Relaxed surfaces of MnGeSb2 (I-42d)

Miller indices refer to the conventional cell with roughly a = 6.2 Å, c = 12.1 Å. A slab's termination, or an adsorbate's site, needn't be the most stable one. Unless it was free, the lattice is the bulk crystal's, which may come from another functional.

A (110) slab (6 Ge, 6 Mn and 12 Sb atoms), relaxed in r2SCAN+rVV10 with the first 8 atoms held:
24
Lattice="7.4485 0 0 -2.1845 7.1209 0 0 0 25.4203" pbc="T T F"
Mn 0 0 11.603
Sb 0.133 2.699 11.568
Ge 2.632 3.56 11.603
Sb 2.723 6.202 11.639
Ge 3.724 0 13.817
Sb 3.815 2.642 13.781
Mn -1.092 3.56 13.817
Sb -0.959 6.259 13.853
Sb 3.535 6.016 7.163
Sb 0.157 2.697 7.443
Mn 1.843 4.565 8.578
Ge 7.009 0.509 8.845
Mn 4.392 0.221 9.208
Sb 3.872 2.944 9.314
Ge -1.016 3.877 9.48
Sb -0.36 6.442 9.696
Sb 0.731 2.881 15.725
Ge 0.076 0.316 15.941
Sb 2.78 6.504 16.107
Mn 3.299 3.781 16.213
Ge 5.916 4.07 16.575
Mn 2.934 1.003 16.842
Sb -0.936 6.257 17.978
Sb 4.626 2.454 18.256

A (101) slab (12 Ge, 12 Mn and 24 Sb atoms, net moment 1.7 μB), relaxed in r2SCAN+rVV10 with the first 22 atoms held:
48
Lattice="7.4485 0 0 -2.1845 11.3632 0 0 0 30.9278" pbc="T T F"
Sb -0.133 5.237 12.04
Sb 2.499 10.919 12.04
Ge 4.816 4.67 12.689
Ge 0 10.351 12.689
Sb 0.959 1.225 13.383
Sb 3.591 6.907 13.383
Ge 5.909 0.713 14.077
Ge 1.092 6.395 14.077
Sb 4.726 2.986 14.726
Sb -0.091 8.668 14.726
Mn 2.185 2.438 15.464
Mn 4.816 8.12 15.464
Sb 1.002 4.767 16.158
Sb 3.634 10.449 16.158
Mn 5.909 4.164 16.851
Mn 1.092 9.845 16.851
Sb 2.052 0.775 17.589
Sb 4.683 6.456 17.589
Ge 7.001 0.207 18.239
Ge 2.185 5.889 18.239
Sb 5.776 2.445 18.932
Sb 0.959 8.126 18.932
Ge 6.574 0.638 7.768
Sb 6.143 5.448 8.005
Sb 2.293 7.953 8.58
Ge 2.973 10.437 9.233
Sb 1.368 0.562 9.349
Sb 6.215 2.887 9.344
Ge 4.273 6.391 9.668
Mn 4.009 1.34 9.949
Mn 0.054 7.004 9.885
Sb 3.29 3.991 10.621
Sb -1.231 9.377 10.594
Mn 0.841 2.737 11.133
Mn 3.644 8.539 11.059
Ge 3.313 1.826 19.658
Ge 5.984 7.3 19.79
Sb 2.198 4.164 20.303
Sb 4.333 10.111 20.381
Mn -0.136 2.961 21.109
Mn -0.718 9.417 21.159
Mn 1.959 9.145 21.278
Sb 6.258 5.472 21.779
Sb 3.103 0.324 21.851
Mn 3.563 5.954 21.88
Sb 0.275 0.454 22.374
Ge 0.231 7.572 22.615
Sb 2.592 7.795 23.572

A (101) slab (12 Ge, 12 Mn and 24 Sb atoms, net moment 1 μB), relaxed in r2SCAN+rVV10 with the first 22 atoms held:
48
Lattice="7.4485 0 0 -2.1845 11.3632 0 0 0 30.9278" pbc="T T F"
Sb -0.133 5.237 12.04
Sb 2.499 10.919 12.04
Ge 4.816 4.67 12.689
Ge 0 10.351 12.689
Sb 0.959 1.225 13.383
Sb 3.591 6.907 13.383
Ge 5.909 0.713 14.077
Ge 1.092 6.395 14.077
Sb 4.726 2.986 14.726
Sb -0.091 8.668 14.726
Mn 2.185 2.438 15.464
Mn 4.816 8.12 15.464
Sb 1.002 4.767 16.158
Sb 3.634 10.449 16.158
Mn 5.909 4.164 16.851
Mn 1.092 9.845 16.851
Sb 2.052 0.775 17.589
Sb 4.683 6.456 17.589
Ge 7.001 0.207 18.239
Ge 2.185 5.889 18.239
Sb 5.776 2.445 18.932
Sb 0.959 8.126 18.932
Ge 6.459 0.53 7.748
Sb 6.062 5.297 7.827
Sb 2.038 7.813 8.844
Ge 2.913 10.293 9.234
Sb 1.311 0.54 9.265
Sb 6.176 2.823 9.312
Ge 4.267 6.319 9.581
Mn 3.979 1.246 9.909
Mn -0.439 6.931 9.856
Sb 3.349 3.946 10.613
Sb -1.303 9.442 10.617
Mn 0.845 2.721 11.102
Mn 3.62 8.512 11.094
Ge 3.313 1.826 19.658
Ge 5.986 7.307 19.788
Sb 2.194 4.162 20.3
Sb 4.326 10.114 20.384
Mn -0.144 2.969 21.114
Mn -0.725 9.426 21.163
Mn 1.952 9.145 21.278
Sb 6.251 5.481 21.78
Sb 3.102 0.327 21.852
Mn 3.556 5.959 21.878
Sb 0.272 0.46 22.372
Ge 0.232 7.576 22.613
Sb 2.59 7.799 23.574

A (213) slab (10 Ge, 10 Mn and 20 Sb atoms, net moment 1.3 μB), relaxed in r2SCAN+rVV10 with the first 16 atoms held:
40
Lattice="7.4485 0 0 2.632 13.7518 0 0 0 25.4938" pbc="T T F"
Sb 9.947 13.087 10.653
Mn 3.724 10.692 10.903
Sb 3.591 1.405 11.208
Ge 7.448 12.83 11.476
Sb 7.358 3.558 11.725
Ge 1.092 1.217 12.049
Sb 3.634 5.765 12.317
Mn 4.816 3.355 12.622
Sb 7.315 7.889 12.945
Mn 1.092 5.493 13.195
Sb 3.591 9.958 13.5
Ge 4.816 7.632 13.768
Sb 7.358 12.112 14.018
Ge 8.541 9.77 14.342
Sb 1.002 0.567 14.61
Mn 4.816 11.908 14.915
Sb 5.947 3.128 7.414
Sb 1.465 1.02 7.525
Sb 2.374 4.749 8.083
Mn 6.367 0.732 8.549
Mn 3.569 2.418 8.586
Ge 6.359 13.606 8.572
Sb 6.134 6.755 8.756
Ge 7.382 4.44 9.199
Ge 3.707 6.398 9.725
Sb 2.49 8.736 9.727
Sb 6.172 11.232 9.829
Mn 7.244 8.688 10.28
Ge 5.801 4.582 14.986
Sb 4.527 2.255 15.122
Mn 2.007 7.073 15.399
Mn 5.988 0.072 15.614
Sb 8.324 4.633 15.795
Mn 5.789 9.318 16.062
Sb 4.629 6.703 16.244
Ge 2.118 2.261 16.385
Sb 8.485 9.259 16.919
Ge 9.569 11.768 16.9
Sb 4.859 11.347 17.624
Sb 7.202 13.087 17.789

A (213) slab (10 Ge, 10 Mn and 20 Sb atoms, net moment 1 μB), relaxed in r2SCAN+rVV10 with the first 16 atoms held:
40
Lattice="7.4485 0 0 2.632 13.7518 0 0 0 25.4938" pbc="T T F"
Sb 9.947 13.087 10.653
Mn 3.724 10.692 10.903
Sb 3.591 1.405 11.208
Ge 7.448 12.83 11.476
Sb 7.358 3.558 11.725
Ge 1.092 1.217 12.049
Sb 3.634 5.765 12.317
Mn 4.816 3.355 12.622
Sb 7.315 7.889 12.945
Mn 1.092 5.493 13.195
Sb 3.591 9.958 13.5
Ge 4.816 7.632 13.768
Sb 7.358 12.112 14.018
Ge 8.541 9.77 14.342
Sb 1.002 0.567 14.61
Mn 4.816 11.908 14.915
Sb 5.968 3.133 7.409
Sb 1.488 1.009 7.538
Sb 2.401 4.74 8.087
Mn 6.381 0.73 8.539
Mn 3.602 2.409 8.587
Ge 6.376 13.593 8.554
Sb 6.171 6.758 8.811
Ge 7.411 4.43 9.203
Ge 3.724 6.395 9.73
Sb 2.521 8.737 9.686
Sb 6.175 11.229 9.827
Mn 7.299 8.713 10.293
Ge 5.783 4.57 14.968
Sb 4.505 2.228 15.078
Mn 1.968 7.079 15.394
Mn 5.984 0.062 15.646
Sb 8.3 4.635 15.797
Mn 5.746 9.314 16.064
Sb 4.595 6.689 16.233
Ge 2.12 2.269 16.375
Sb 8.449 9.26 16.92
Ge 9.529 11.765 16.98
Sb 4.845 11.342 17.633
Sb 7.232 13.073 17.872
